Relaxed structures: amorphous Fe37B32Co31

A learned potential made each cell by melting and quenching, and DFT then relaxed it at 0 K.

A cell of the glass, with its volume free (B31Co31Fe36), relaxed in r2SCAN:
98
Lattice="9.7394 0 0 0 9.7394 0 0 0 9.7394" pbc="T T T"
B 0.749 0.025 0.199
Co 9.518 1.93 0.169
Fe 7.606 3.579 0.198
B 9.686 3.949 0.409
B 5.045 2.059 0.587
Co 9.678 7.643 0.714
Fe 2.259 7.708 0.685
Co 6.242 5.655 1.05
Fe 1.98 1.363 1.161
Co 8.747 5.446 1.229
B 7.724 8.772 1.168
Fe 7.168 1.2 1.274
Fe 1.687 5.391 1.356
B 4.197 5.181 1.495
Co 3.483 3.17 1.565
B 4.008 8.613 1.605
Fe 5.922 7.916 1.781
Co 9.403 0.007 1.867
Fe 5.941 3.379 1.95
Co 0.973 3.29 2.047
Fe 4.647 0.882 2.24
Fe 8.467 3.115 2.527
B 7.419 4.991 2.643
Co 2.322 9.339 2.639
Fe 3.387 6.868 2.72
Fe 8.099 7.24 2.666
Fe 0.938 7.269 2.829
B 3.34 4.743 2.933
B 2.709 1.9 2.976
B 8.499 1.123 3.291
Co 9.642 5.232 3.349
Fe 5.35 5.552 3.302
Co 7.078 9.415 3.361
Co 0.784 1.341 3.625
B 1.885 5.509 3.575
Fe 4.616 8.646 3.697
B 6.644 3.973 3.818
B 6.354 7.422 3.779
Fe 4.491 3.012 3.902
Co 6.807 2.006 4.079
Co 2.019 3.507 4.108
Co 9.664 8.796 4.069
B 5.187 0.81 4.355
B 8.933 2.435 4.471
Co 7.443 5.76 4.604
Co 3.128 0.962 4.658
B 9.101 6.897 4.672
Fe 2.467 8.356 4.921
Fe 3.413 5.34 5.04
Co 8.64 0.662 5.348
Co 1.161 6.403 5.284
Fe 5.113 6.916 5.32
B 1.064 0.267 5.435
B 6.611 0.447 5.392
Fe 9.446 4.217 5.353
Fe 7.414 8.129 5.483
Co 5.758 4.15 5.608
Co 0.922 2.295 5.829
Fe 4.81 9.159 6.082
Co 5.2 1.765 6.238
Fe 3.3 3.108 6.168
B 7.703 4.543 6.248
Co 0.182 8.397 6.397
Fe 7.607 2.463 6.484
B 6.542 5.874 6.479
Fe 1.635 4.765 6.927
Fe 8.691 6.246 6.857
Fe 2.648 0.472 7.007
Fe 3.113 7.457 7.097
Co 7.001 0.214 7.34
Fe 4.505 5.471 7.298
B 1.034 6.779 7.426
Fe 0.024 0.922 7.507
B 4.979 3.421 7.502
B 8.058 8.282 7.535
B 1.796 2.541 7.642
Co 6.111 7.527 7.57
B 4.887 0.581 7.916
Fe 9.375 3.495 7.898
Co 6.774 4.397 7.943
B 3.244 4.005 8.045
B 4.526 8.651 8.109
B 9.434 7.576 8.351
Co 1.367 8.648 8.477
B 7.977 1.602 8.64
Co 6.066 2.091 8.642
Fe 3.628 2.095 8.734
B 5.906 5.936 8.789
B 1.679 1.172 8.865
Co 0.179 5.616 8.946
Co 2.601 5.887 8.877
Co 8.586 9.405 9.204
Fe 1.791 3.524 9.439
Fe 7.596 7.047 9.445
Fe 4.791 4.22 9.514
Fe 4.502 7.158 9.6
Co 5.967 9.344 9.559
Fe 3.434 9.639 9.565

A cell of the glass, with its volume free (B32Co30Fe37), relaxed in r2SCAN:
99
Lattice="9.7493 0 0 0 9.7493 0 0 0 9.7493" pbc="T T T"
Co 5.374 7.159 0.114
Fe 1.882 0.112 0.32
Fe 2.922 7.53 0.292
Fe 7.634 7.919 0.503
Fe 4.512 9.619 0.486
Co 9.316 9.567 0.546
Co 7.057 0.639 0.66
B 3.745 1.822 0.69
Co 1.809 2.593 0.723
Co 5.787 4.716 0.748
Fe 9.528 4.605 0.848
Co 2.173 5.21 0.783
Co 0.543 7.252 0.799
Co 7.589 2.954 1.602
B 0.679 1.144 1.719
B 4.476 7.851 1.807
B 0.017 2.695 1.914
Co 3.969 3.423 1.862
B 2.864 8.805 1.937
B 7.577 4.917 2.088
Fe 4.154 5.783 2.08
B 8.461 8.813 2.202
B 0.774 5.623 2.304
Fe 6.417 6.577 2.288
Co 2.943 1.082 2.445
Fe 5.546 1.573 2.367
Fe 8.788 6.659 2.568
Co 0.773 9.086 2.645
B 4.474 9.391 2.637
Co 8.527 1.024 2.836
Fe 1.841 3.923 2.786
Fe 2.205 6.944 2.826
Co 6.577 9.091 2.971
Fe 5.859 4.012 3.175
Fe 9.193 4.078 3.264
Fe 0.992 1.743 3.806
Fe 4.647 7.671 3.865
B 5.505 5.816 4.003
Fe 2.769 8.961 4.073
Co 3.632 2.833 4.175
B 6.708 7.39 4.202
B 6.844 0.91 4.322
B 0.908 7.866 4.295
Co 8.642 8.375 4.266
Fe 7.571 5.503 4.397
Co 0.647 5.917 4.417
Fe 4.758 0.426 4.517
B 5.617 2.293 4.541
Fe 3.525 5.269 4.455
Co 7.578 2.828 4.559
B 2.676 1.116 4.881
B 9.49 2.647 5.159
Fe 1.387 3.815 5.174
Co 0.89 9.568 5.28
B 9.05 4.372 5.398
Fe 8.625 0.795 5.672
Fe 5.536 4.115 5.706
B 7.55 7.129 5.737
Co 6.61 8.971 5.662
Fe 2.412 7.3 5.787
B 4.526 8.505 5.834
Co 5.531 6.648 5.859
B 2.218 5.346 6.129
Co 4.134 1.78 6.218
Fe 6.484 1.646 6.504
Fe 1.426 1.903 6.504
B 3.924 5.678 6.5
Co 9.116 7.985 6.638
Fe 2.898 9.529 6.596
Co 3.267 3.764 6.809
Co 0.389 5.604 6.837
Fe 7.675 5.244 6.867
Fe 8.849 2.925 7.137
B 6.594 3.405 7.608
B 4.91 2.94 7.672
Co 5.123 9.727 7.676
Fe 0.401 0.166 7.795
Fe 4.165 7.542 7.772
Fe 6.842 7.554 7.762
Co 5.316 5.201 8.022
Fe 7.709 0.136 8.079
Fe 2.678 5.764 8.105
Co 1.345 7.752 8.182
Fe 1.41 3.706 8.321
B 9.348 4.543 8.403
Co 3.277 1.531 8.48
B 7.42 2.101 8.582
B 3.096 9.132 8.592
B 1.249 1.744 8.663
B 9.086 8.335 8.714
Co 8.764 6.397 8.787
B 0.866 5.73 9.001
Fe 7.592 4.097 9.184
B 6.169 8.946 9.237
Fe 3.702 3.77 9.29
B 6.891 6.015 9.292
Co 5.585 2.372 9.564
B 4.019 5.754 9.635
Fe 9.207 2.062 9.665

A cell of the glass, with its volume free (B31Co31Fe36), relaxed in r2SCAN:
98
Lattice="9.7406 0 0 0 9.7406 0 0 0 9.7406" pbc="T T T"
B 6.192 5.451 0.065
Fe 7.896 6.574 0.147
Co 0.774 6.817 0.242
Co 5.784 7.714 0.183
B 3.814 3.84 0.326
Fe 3.246 8.028 0.275
Co 4.264 5.685 0.632
Fe 2.011 2.995 0.674
Co 7.767 1.496 0.786
Fe 8.425 8.9 0.836
Co 5.621 3.401 1.017
Co 3.056 0.535 1.139
Co 7.849 4.225 1.221
Fe 0.57 1.211 1.603
Co 0.548 4.607 1.629
Fe 5.895 0.078 1.764
B 6.986 7.856 1.986
B 8.824 2.662 2.181
Fe 6.335 5.92 2.187
Co 2.214 6.511 2.245
Co 4.591 7.634 2.19
Co 0.732 8.568 2.248
Co 3.222 3.971 2.303
Fe 9.102 6.506 2.271
B 2.776 8.553 2.374
B 2.403 2.054 2.506
B 4.088 5.768 2.649
Fe 4.429 1.825 2.79
Co 6.827 2.4 2.892
Co 8.559 0.634 3.199
B 4.264 9.449 3.227
Fe 0.823 2.982 3.373
Fe 5.293 4.193 3.513
Fe 8.377 4.338 3.481
B 0.797 5.265 3.496
Co 2.345 0.382 3.585
B 5.86 0.578 3.795
Fe 8.356 8.045 3.806
Fe 6.007 8.279 3.916
B 4.96 6.276 4.043
B 0.501 9.365 4.089
Fe 2.894 5.188 4.338
Fe 3.416 7.742 4.312
B 9.108 5.926 4.401
Fe 0.989 7.194 4.422
Fe 2.958 2.723 4.703
Fe 6.935 5.981 4.687
Fe 8.379 2.442 4.797
Fe 5.534 2.24 4.944
B 6.786 3.854 4.902
Co 0.714 1.414 5.237
Co 4.292 0.126 5.47
Co 6.953 0.225 5.502
Fe 0.796 4.329 5.466
B 7.167 7.954 5.761
Fe 1.929 8.967 5.8
Fe 9.184 9.004 5.813
Fe 5.174 7.236 5.891
Fe 4.989 4.689 5.983
B 2.569 1.151 6.108
Fe 8.792 6.757 6.157
B 8.66 1.125 6.301
B 2.849 4.167 6.302
Fe 8.191 4.566 6.257
Fe 2.709 6.312 6.371
B 0.838 7.377 6.533
B 5.651 1.021 6.783
Co 6.889 2.611 6.813
B 3.663 8.248 6.769
Fe 4.152 2.475 6.862
Co 9.288 2.723 7.246
Co 1.844 2.604 7.389
Co 0.68 0.437 7.528
Fe 6.742 6.552 7.606
Fe 5.546 8.912 7.64
Co 0.799 5.519 7.665
Co 3.208 0.224 7.957
Fe 7.867 0.398 8.011
B 8.656 5.843 8.024
Co 2.005 7.878 8.016
Co 4.352 6.589 8.079
Fe 9.285 7.99 8.221
Co 2.967 4.458 8.344
Fe 5.274 4.171 8.385
Co 7.571 4.275 8.646
B 7.933 2.322 8.706
B 7.308 8.276 8.723
Fe 5.88 1.683 8.808
B 2.475 6.2 9.077
B 1.445 1.436 9.189
Co 3.726 2.105 9.219
B 9.41 0.965 9.299
B 1.333 4.811 9.526
B 9.344 5.111 9.529
B 6.493 9.624 9.512
Co 9.579 3.019 9.646
B 4.689 9.704 9.595
Co 1.128 9.229 9.718

A cell of the glass, with its volume free (B32Co30Fe37), relaxed in r2SCAN:
99
Lattice="9.746 0 0 0 9.746 0 0 0 9.746" pbc="T T T"
Fe 1.192 7.298 0.049
Fe 8.638 8.155 0.117
Fe 4.716 1.516 0.216
Fe 8.841 3.341 0.164
Fe 9.506 0.865 0.292
Co 6.374 3.269 0.564
B 5.902 5.566 0.601
Co 4.188 4.518 0.684
Fe 1.816 4.641 0.679
B 7.594 0.188 0.798
Fe 9.36 5.609 0.784
B 7.883 1.822 1.16
Fe 4.602 9.088 1.235
B 7.547 4.749 1.288
B 2.764 8.117 1.343
B 6.626 8.559 1.291
B 1.327 1.25 1.564
Co 2.949 2.511 1.654
Fe 7.245 6.715 1.785
B 2.835 0.236 1.93
Co 4.795 6.854 1.91
Co 0.969 8.935 1.906
B 5.016 2.769 2.011
B 9.366 7.176 2.023
Fe 0.454 3.106 2.237
Fe 2.646 6.168 2.343
B 0.76 5.437 2.362
Co 6.607 0.967 2.536
Co 5.85 4.687 2.482
Co 8.311 8.857 2.507
Fe 7.667 3.14 2.694
B 3.896 4.036 2.733
Co 4.301 1 3.116
Fe 8.631 5.172 3.067
Fe 3.062 8.347 3.43
Fe 1.901 1.014 3.549
Fe 9.256 1.121 3.479
Fe 5.851 8.448 3.474
B 6.135 6.298 3.6
Co 0.634 7.057 3.772
B 0.892 9.084 3.869
Fe 5.423 2.914 4.115
Co 1.169 4.677 4.126
Co 4.233 5.54 4.141
Co 7.855 7.13 4.234
B 7.533 9.614 4.187
B 7.342 2.033 4.338
B 1.027 2.654 4.345
Co 3.057 3.063 4.537
B 2.41 6.427 4.575
Co 6.918 4.626 4.764
Co 8.955 3.265 4.936
B 9.146 5.512 4.979
Fe 5.844 0.785 5.108
Fe 9.251 8.782 5.233
Fe 3.327 0.66 5.435
Co 4.477 8.416 5.447
B 2.702 4.871 5.5
Fe 1.877 8.3 5.574
Co 8.272 1.047 5.791
Co 0.958 1.115 5.943
Fe 5.987 6.442 5.868
B 4.536 2.311 6.031
Co 1.056 5.998 6.133
B 8.621 6.897 6.093
Fe 6.939 8.637 6.07
Fe 4.656 4.335 6.197
Co 1.219 3.599 6.333
Fe 6.722 2.722 6.461
Fe 3.479 6.546 6.572
Co 8.462 4.937 6.77
B 6.826 0.615 7.134
B 6.517 4.71 7.22
Fe 4.86 0.743 7.434
Fe 2.74 2.137 7.449
Co 0.152 7.671 7.539
Co 9.293 2.414 7.577
Fe 2.589 8.891 7.646
Fe 4.988 7.927 7.732
Co 7.367 7.179 7.792
Fe 8.696 9.661 7.823
B 1.909 6.724 7.894
B 0.984 0.912 8.129
Co 2.878 4.736 8.12
Co 4.933 3.159 8.216
B 7.534 3.551 8.193
Fe 0.451 4.796 8.328
Co 5.225 5.712 8.354
B 9 6.436 8.739
Fe 7.184 1.646 8.847
B 0.695 9.093 8.912
B 4.212 9.357 9.003
Co 7.461 5.244 9.105
Fe 6.349 9.218 9.052
Co 1.347 2.531 9.428
B 3.244 3.084 9.399
Fe 3.456 6.856 9.488
Fe 2.394 0.272 9.732
B 6.168 7.235 9.681
